Relaxed surfaces of NbInMoO7 (P-3)

Miller indices refer to the conventional cell with roughly a = 5.3 Å, c = 11.6 Å. A slab's termination, or an adsorbate's site, needn't be the most stable one. Unless it was free, the lattice is the bulk crystal's, which may come from another functional.

A (0001) slab (2 In, 2 Mo, 2 Nb and 14 O atoms), relaxed in r2SCAN+rVV10:
20
Lattice="5.2684 0 0 -2.6342 4.5625 0 0 0 26.4938" pbc="T T F"
O 2.634 1.521 7.421
Mo 2.634 1.521 9.099
O 3.52 0.086 9.732
O 0.949 1.471 9.732
O 3.434 3.006 9.732
In 0 0 10.814
O 1.861 0.025 12.208
O 4.317 1.599 12.208
O 1.725 2.939 12.208
Nb 0 3.042 12.972
Nb 2.634 1.521 13.522
O 0.909 1.624 14.285
O -1.683 2.963 14.285
O 0.773 4.538 14.285
In 0 0 15.68
O -0.8 1.557 16.761
O 1.686 3.092 16.761
O -0.886 4.477 16.761
Mo 0 3.042 17.395
O 0 3.042 19.073

A (0001) slab (4 In, 4 Mo, 4 Nb and 28 O atoms), relaxed in r2SCAN+rVV10 with the first 22 atoms held:
40
Lattice="5.2684 0 0 -2.6342 4.5625 0 0 0 38.2488" pbc="T T F"
Nb 0 3.042 12.976
Nb 2.634 1.521 13.518
O 0.911 1.623 14.285
O -1.684 2.962 14.285
O 0.773 4.54 14.285
In 0 0 15.674
O -0.778 1.561 16.76
O 1.671 3.108 16.76
O -0.893 4.456 16.76
Mo 0 3.042 17.413
O 2.634 1.521 19.145
O 0 3.042 19.104
Mo 2.634 1.521 20.836
O 3.527 0.106 21.489
O 0.963 1.455 21.489
O 3.413 3.001 21.489
In 0 0 22.575
O 1.861 0.023 23.963
O 4.318 1.6 23.963
O 1.723 2.94 23.963
Nb 0 3.042 24.731
Nb 2.634 1.521 25.273
O 2.634 1.521 7.42
Mo 2.634 1.521 9.098
O 3.52 0.086 9.732
O 0.949 1.471 9.732
O 3.434 3.006 9.732
In 0 0 10.814
O 1.861 0.023 12.208
O 4.318 1.6 12.208
O 1.724 2.939 12.208
O 0.91 1.623 26.041
O -1.683 2.963 26.041
O 0.773 4.539 26.041
In 0 0 27.434
O -0.8 1.557 28.517
O 1.686 3.091 28.517
O -0.886 4.477 28.517
Mo 0 3.042 29.151
O 0 3.042 30.829
